Relaxed structures from a DFT study of Al on N's site in free-standing monolayer h-BN

They can include metastable forms and reference structures, such as a clean host or a free molecule. Learned potentials proposed many of the starting structures, and made any amorphous part.

A slab (AlB81N80), relaxed in rev-vdW-DF2:
162
Lattice="22.5838 0 0 -11.2919 19.5581 0 0 0 16" pbc="T T F"
Al -0.051 1.438 6.757
B 1.436 2.28 8.034
N 2.581 1.509 8.472
N 1.343 3.654 8.483
B 2.486 0.076 8.564
N -1.181 3.469 8.589
B 0.054 4.288 8.576
N -10.134 18.975 8.584
B 22.401 0.11 8.68
B 21.331 1.959 8.68
B 3.81 2.206 8.744
B -2.455 4.25 8.703
N -2.474 5.719 8.698
N 0.02 5.744 8.715
B -3.733 6.47 8.749
B -1.233 6.471 8.722
N -3.747 7.93 8.747
N -7.553 14.521 8.735
B -6.293 15.236 8.742
B -8.81 15.263 8.735
N -8.831 16.729 8.685
N -6.302 16.688 8.745
B -7.558 17.428 8.704
B -10.094 17.481 8.694
N -7.562 18.877 8.696
B 5.006 0.022 8.801
N 3.812 3.649 8.818
B 2.561 4.369 8.757
N 17.587 5.765 8.812
B 1.267 6.496 8.825
N -1.245 7.929 8.766
N 16.324 7.954 8.814
B -5.003 8.672 8.769
B -2.498 8.663 8.758
B 0.003 8.668 8.831
B 15.069 8.69 8.847
N -5.015 10.128 8.758
N -2.509 10.119 8.775
N 15.06 10.144 8.815
B -1.258 10.849 8.826
B -6.27 10.867 8.773
B -3.763 10.854 8.763
B 13.806 10.878 8.842
N -6.283 12.324 8.755
N -3.772 12.309 8.769
N 13.796 12.332 8.806
B -5.027 13.045 8.757
B -2.518 13.033 8.816
B -7.538 13.063 8.762
B 12.542 13.064 8.838
N -5.037 14.499 8.76
N -2.524 14.485 8.84
N 12.531 14.521 8.798
B -3.779 15.217 8.809
N -3.782 16.667 8.839
N 11.268 16.707 8.843
B -5.037 17.399 8.807
N -5.033 18.847 8.849
B 7.52 0.006 8.933
N 5.042 1.466 8.869
N 18.848 3.578 8.853
B 17.59 4.318 8.884
N 2.535 5.805 8.896
N 15.073 5.787 8.928
B 16.33 6.503 8.85
N 1.259 7.948 8.875
N 13.815 7.969 8.914
B 12.56 8.7 8.942
N -0.003 10.121 8.862
N 12.554 10.152 8.907
B 1.248 10.852 8.934
B 11.299 10.88 8.942
N -1.264 12.302 8.851
N 11.293 12.333 8.914
B -0.011 13.028 8.923
B -1.269 15.207 8.913
B 11.28 15.247 8.872
N -1.27 16.657 8.947
B -2.524 17.386 8.912
B 10.03 -0.001 9.018
N 10.042 1.449 9.047
N 7.539 1.454 8.99
B 18.817 2.145 9.032
B 6.292 2.185 8.962
B 8.792 2.178 9.037
N 6.3 3.634 9.004
N 13.814 3.619 9.045
N 16.327 3.608 8.991
B 12.56 4.347 9.043
B 15.072 4.338 8.989
B 5.052 4.365 8.956
N 5.042 5.81 9.019
N 12.563 5.798 9.014
B 3.784 6.528 8.986
B 11.309 6.526 9.028
B 13.818 6.519 8.953
N 3.774 7.973 9.015
N 11.307 7.977 9.001
B 2.511 8.682 8.958
B 10.051 8.703 9.022
N 2.506 10.131 8.98
N 10.047 10.154 9.002
B 3.76 10.858 9.036
B 8.79 10.876 9.039
N 1.244 12.302 8.963
N 8.786 12.326 9.04
B 2.497 13.028 9.031
B 10.038 13.056 8.978
N -0.015 14.479 8.957
N 10.034 14.509 8.98
B 1.239 15.202 9.033
B -0.015 17.38 9.022
B 10.012 17.397 9.021
N -2.519 18.835 8.957
N -0.01 18.829 9.047
N 12.547 1.446 9.088
N 15.053 1.442 9.126
N 17.559 1.434 9.145
N 20.057 1.401 9.058
B 11.296 2.174 9.069
B 13.802 2.17 9.087
B 16.31 2.162 9.09
N 8.8 3.628 9.063
N 11.305 3.624 9.067
B 7.549 4.357 9.05
B 10.053 4.352 9.067
N 7.548 5.806 9.067
N 10.055 5.802 9.062
B 6.293 6.532 9.06
B 8.801 6.529 9.065
N 6.287 7.979 9.076
N 8.798 7.979 9.058
B 5.027 8.697 9.056
B 7.541 8.702 9.071
N 5.021 10.144 9.065
N 7.536 10.151 9.071
B 6.276 10.868 9.079
N 3.755 12.307 9.059
N 6.271 12.315 9.094
B 5.01 13.031 9.098
B 7.526 13.041 9.085
N 2.494 14.477 9.068
N 5.004 14.478 9.136
N 7.52 14.488 9.118
B 3.747 15.201 9.128
B 8.773 15.216 9.079
N 1.238 16.652 9.068
N 8.767 16.662 9.131
B 2.491 17.376 9.13
N 2.494 18.826 9.14
N 9.988 18.842 9.051
B 1.244 19.554 9.093
B 6.258 15.201 9.16
N 3.745 16.649 9.168
N 6.251 16.646 9.212
B 4.997 17.372 9.21
B 7.503 17.367 9.208
N 4.995 18.822 9.221
N 7.488 18.81 9.243
B 6.245 19.545 9.217
B 8.725 19.524 9.153
B 3.747 19.55 9.168

A slab (AlB81N80, charge -1, net moment 1 μB), relaxed in rev-vdW-DF2:
162
Lattice="22.5838 0 0 -11.2919 19.5581 0 0 0 16" pbc="T T F"
B 10.037 -0.002 6.723
B 12.547 -0.002 6.723
N 10.039 1.448 6.724
N 12.545 1.448 6.724
B 11.292 2.173 6.727
N 11.292 3.623 6.742
N -1.254 16.656 6.743
N 1.254 16.656 6.742
B 0 17.381 6.731
N -2.507 18.831 6.742
N 0 18.83 6.715
N 2.507 18.831 6.742
B 7.528 -0.001 6.783
B 15.056 -0.001 6.784
N 7.534 1.448 6.783
N 15.049 1.448 6.786
B 8.784 2.173 6.755
B 13.8 2.173 6.757
N 8.784 3.623 6.77
N 13.799 3.623 6.772
B 7.526 4.346 6.822
B 10.037 4.348 6.763
B 12.547 4.348 6.765
B 15.058 4.346 6.827
N 7.529 5.797 6.833
N 10.038 5.798 6.785
N 12.546 5.798 6.787
N 15.055 5.797 6.839
B 8.781 6.522 6.814
B 11.292 6.523 6.795
B 13.803 6.522 6.818
N 8.783 7.973 6.829
N 11.292 7.974 6.817
N 13.801 7.973 6.834
B 7.526 8.695 6.849
B 10.037 8.699 6.832
B 12.547 8.699 6.836
N -3.763 12.31 6.84
N -1.254 12.307 6.828
N 1.254 12.307 6.824
N 3.763 12.31 6.833
B -5.018 13.039 6.847
B -2.508 13.033 6.82
B 0 13.031 6.808
B 2.508 13.033 6.814
B 5.018 13.039 6.841
N -5.018 14.488 6.838
N -2.509 14.483 6.792
N 0 14.481 6.775
N 2.509 14.483 6.788
N 5.018 14.488 6.833
B -3.764 15.21 6.806
B -1.255 15.207 6.769
B 1.254 15.207 6.767
B 3.764 15.21 6.802
N -3.762 16.658 6.79
N 3.762 16.658 6.789
B -5.019 17.386 6.837
B -2.509 17.382 6.756
B 2.509 17.383 6.755
B 5.019 17.386 6.837
N -5.014 18.832 6.837
N 5.014 18.832 6.838
B 5.021 0.002 6.935
B 17.563 0.002 6.938
N 5.036 1.448 6.934
N 17.548 1.448 6.939
B 6.278 2.172 6.858
B 16.306 2.172 6.862
N 6.279 3.622 6.874
N 16.305 3.622 6.879
N 5.02 5.794 6.934
N 17.563 5.794 6.941
B 6.269 6.517 6.875
B 16.315 6.517 6.881
N -3.761 7.96 6.925
N 3.761 7.96 6.92
N 6.273 7.969 6.865
N 16.311 7.969 6.871
B -5.013 8.687 6.889
B -2.503 8.677 6.928
B 0 8.675 6.949
B 2.503 8.677 6.924
B 5.014 8.687 6.882
B 15.058 8.695 6.855
N -5.017 10.139 6.87
N -2.507 10.132 6.883
N 0 10.13 6.89
N 2.507 10.132 6.878
N 5.017 10.139 6.863
N 7.528 10.146 6.856
N 10.037 10.149 6.856
N 12.546 10.149 6.86
N 15.056 10.146 6.863
B -6.271 10.868 6.866
B -3.761 10.859 6.865
B -1.253 10.855 6.867
B 1.253 10.855 6.865
B 3.761 10.859 6.858
B 6.271 10.868 6.859
B 8.782 10.875 6.867
B 11.292 10.877 6.874
B 13.802 10.875 6.872
N -6.273 12.318 6.865
N 6.273 12.318 6.858
N 8.783 12.324 6.89
N 11.292 12.326 6.909
N 13.8 12.324 6.894
B -7.529 13.049 6.888
B 7.528 13.049 6.884
B 10.038 13.056 6.923
B 12.546 13.056 6.924
N -7.529 14.497 6.907
N 7.529 14.497 6.905
B -6.274 15.219 6.876
B 6.274 15.219 6.874
N -6.272 16.664 6.888
N 6.272 16.664 6.887
B 5.016 4.341 6.97
B 17.567 4.341 6.977
B -3.756 6.505 6.974
B 3.756 6.505 6.968
N -1.252 7.951 6.975
N 1.252 7.951 6.973
N 10.038 14.502 6.971
N 12.545 14.502 6.972
B -8.785 15.233 6.967
B 8.785 15.232 6.966
B 11.292 15.239 7.02
N -8.784 16.677 7.023
N 8.784 16.677 7.023
B -7.528 17.397 6.981
B 7.528 17.397 6.981
N -7.52 18.839 7.034
N 7.52 18.838 7.036
B 3.784 2.169 7.116
B 18.799 2.169 7.12
N 3.78 3.622 7.108
N 18.804 3.622 7.114
N -2.509 5.781 7.059
N 0 5.762 7.149
N 2.509 5.781 7.055
B -1.248 6.492 7.065
B 1.248 6.492 7.063
N 11.292 16.682 7.116
B -10.038 17.422 7.142
B 10.038 17.421 7.142
B 2.525 0.016 7.248
B 20.059 0.016 7.25
B 2.502 4.324 7.184
B 20.082 4.324 7.188
N -10.033 18.858 7.307
N 10.032 18.858 7.307
N 20.01 1.45 7.359
N 2.574 1.45 7.357
N -1.276 3.604 7.429
N 1.277 3.604 7.427
B 0 4.3 7.36
B 0 0.014 7.623
B 1.41 2.179 7.877
B 21.175 2.179 7.879
Al 0.001 1.51 9.285

A slab (AlB81N80, charge -2), relaxed in rev-vdW-DF2:
162
Lattice="22.5838 0 0 -11.2919 19.5581 0 0 0 16" pbc="T T F"
B 10.034 -0.002 6.716
B 12.55 -0.002 6.715
N 10.036 1.447 6.725
N 12.548 1.447 6.724
B 11.292 2.17 6.723
N 11.292 3.62 6.727
B 10.034 4.342 6.74
B 12.55 4.342 6.739
N 10.036 5.794 6.735
N 12.548 5.794 6.734
B 11.292 6.517 6.73
B 13.807 6.516 6.749
N 8.781 7.968 6.737
N 11.292 7.968 6.727
N 13.803 7.968 6.735
B 7.523 8.691 6.743
B 10.036 8.693 6.732
B 12.548 8.693 6.731
B 15.061 8.691 6.74
N -5.016 10.141 6.727
N -2.507 10.139 6.732
N 0 10.139 6.739
N 2.507 10.139 6.734
N 5.017 10.141 6.729
N 7.526 10.142 6.731
N 10.037 10.143 6.738
N 12.547 10.143 6.737
N 15.058 10.142 6.73
B -6.27 10.867 6.726
B -3.761 10.864 6.717
B -1.253 10.862 6.717
B 1.253 10.862 6.718
B 3.761 10.864 6.719
B 6.27 10.867 6.728
B 8.781 10.87 6.744
B 13.803 10.87 6.742
N -6.272 12.316 6.728
N -3.763 12.315 6.698
N -1.254 12.314 6.683
N 1.254 12.314 6.684
N 3.763 12.315 6.699
N 6.272 12.316 6.73
B -5.019 13.043 6.718
B -2.509 13.039 6.686
B 0 13.038 6.676
B 2.509 13.039 6.687
B 5.019 13.043 6.719
N -5.02 14.49 6.733
N -2.51 14.488 6.683
N 0 14.487 6.667
N 2.51 14.488 6.684
N 5.02 14.49 6.734
B -3.767 15.215 6.718
B -1.256 15.212 6.676
B 1.256 15.212 6.676
B 3.767 15.215 6.718
N -3.766 16.662 6.739
N -1.255 16.661 6.683
N 1.255 16.661 6.682
N 3.766 16.662 6.739
B -2.514 17.386 6.717
B 0 17.385 6.685
B 2.514 17.386 6.716
N -2.512 18.833 6.732
N 0 18.833 6.696
N 2.512 18.833 6.731
B 7.517 -0.001 6.792
B 15.067 -0.001 6.791
N 7.525 1.447 6.804
N 15.059 1.447 6.802
B 8.776 2.169 6.762
B 13.808 2.169 6.761
N 8.78 3.62 6.763
N 13.803 3.62 6.761
B 7.518 4.341 6.807
B 15.066 4.341 6.805
N 7.526 5.794 6.786
N 15.058 5.794 6.784
B 6.264 6.514 6.808
B 8.777 6.516 6.751
B 16.32 6.514 6.806
N -3.761 7.966 6.803
N -1.252 7.963 6.846
N 1.252 7.963 6.847
N 3.761 7.966 6.805
N 6.271 7.967 6.765
N 16.313 7.967 6.762
B -5.012 8.688 6.762
B -2.503 8.684 6.792
B 0 8.684 6.811
B 2.503 8.684 6.794
B 5.012 8.688 6.765
B 11.292 10.872 6.753
N 8.782 12.317 6.767
N 11.292 12.317 6.789
N 13.802 12.317 6.766
B -7.528 13.047 6.765
B 7.528 13.047 6.766
B 10.037 13.05 6.811
B 12.546 13.05 6.81
N -7.528 14.491 6.806
N 7.528 14.491 6.807
B -6.278 15.222 6.794
B 6.278 15.222 6.795
N -6.277 16.666 6.848
N 6.277 16.666 6.848
B -5.026 17.389 6.812
B 5.026 17.389 6.811
N -5.025 18.834 6.847
N 5.025 18.834 6.846
B 6.26 2.168 6.887
B 16.324 2.168 6.885
N 6.272 3.62 6.88
N 16.312 3.62 6.877
N 5.016 5.794 6.88
N 17.568 5.794 6.878
B -3.753 6.51 6.886
B 3.753 6.51 6.888
N 10.037 14.49 6.883
N 12.547 14.49 6.883
B -8.785 15.226 6.89
B 8.785 15.226 6.89
B 5.002 0.002 6.975
B 17.582 0.001 6.973
N 5.018 1.448 6.984
N 17.566 1.448 6.982
B 5.004 4.338 6.962
B 17.58 4.338 6.959
N -2.508 5.795 6.982
N 2.508 5.795 6.984
B -1.247 6.504 6.974
B 1.248 6.504 6.974
B 11.292 15.228 6.964
N -8.782 16.661 6.986
N 8.782 16.661 6.986
B -7.538 17.399 6.976
B 7.538 17.399 6.976
N 3.771 3.626 7.119
N 18.813 3.626 7.116
N 0 5.784 7.08
N 11.292 16.653 7.121
N -7.537 18.839 7.081
N 7.537 18.839 7.08
B 3.751 2.164 7.166
B 18.833 2.164 7.164
B -2.495 4.339 7.164
B 2.495 4.34 7.165
B -10.036 17.401 7.167
B 10.036 17.401 7.167
B 2.492 0.01 7.349
B 20.091 0.01 7.349
B 0 4.327 7.348
N 2.54 1.458 7.443
N 20.044 1.458 7.441
N -1.278 3.644 7.441
N 1.278 3.644 7.442
N -10.03 18.803 7.443
N 10.03 18.803 7.443
B 1.383 2.247 7.989
B 21.201 2.247 7.988
B 11.292 19.41 7.99
Al 0 1.45 9.333
